Orthorhombic Au5ZnAl2 from first principles

Au5ZnAl2 was modelled from Ni5ZnAl2 (Cmmm; itself a constructed crystal) by replacing Ni by Au.

The geometry is from r2SCAN (our DFT code, 500 eV cutoff) under symmetry constraints. Values from PBEsol (our DFT code) and the machine-learned potential SevenNet-l3i5 follow a separate relaxation.

Computing times, on virtual CPUs of a shared AMD EPYC server
Method | k-points | One run
r2SCAN (our DFT code) | 7×7×10 | 51 s on 1 CPU
PBEsol (our DFT code) | 7×7×10 | 61 s on 1 CPU
rSCAN (VASP) | 7×7×10 | not given
rMS-RPBEl (VASP) | 7×7×10 | not given
HISS (our DFT code) | 6×6×8 | 1.9 min on 6 CPUs
HSE06 (our DFT code) | 6×6×8 | 67 s on 6 CPUs
SevenNet-l3i5 | n/a | under 1 s on 1 CPU
One run is the wall time to compute the 8-atom cell from scratch, at fixed geometry with those k-points, plus any analysis of its bands, orbitals and charges, which differs between methods.

A machine-learned potential finds that this structure, once disturbed, distorts and gains at least 26 meV per atom. The density of states is a broadened average over interpolated bands, and can be 20% or more from the value at the Fermi level itself.

The crystal is orthorhombic (Cmmm). Its primitive cell in extended XYZ format, in Å:
8
Lattice="3.498 -4.2959 0 3.498 4.2959 0 0 0 4.3482" pbc="T T T"
Al 3.498 -2.413 2.174
Al 3.498 2.413 2.174
Au 0 0 0
Au 1.749 2.148 0
Au 1.749 -2.148 0
Au 2.042 0 2.174
Au 4.954 0 2.174
Zn 3.498 0 0

At 0 K, PBEsol finds it unstable, with imaginary vibration at the zone centre (down to 31i cm⁻¹).

Property | r2SCAN | PBEsol | SevenNet-l3i5
Formation energy (eV/atom) | −0.237 | −0.277 | −0.270
Volume per atom (Å³) | 16.34 | 16.07 | 16.89
Bulk modulus (GPa) | n/a | 151 | n/a
Density of states at E_F (states/eV per atom) | 0.19 | 0.20 | n/a
Highest phonon at Γ (cm⁻¹) | n/a | 220 | 184

It has no band gap in r2SCAN. It has none in HISS or HSE06 either.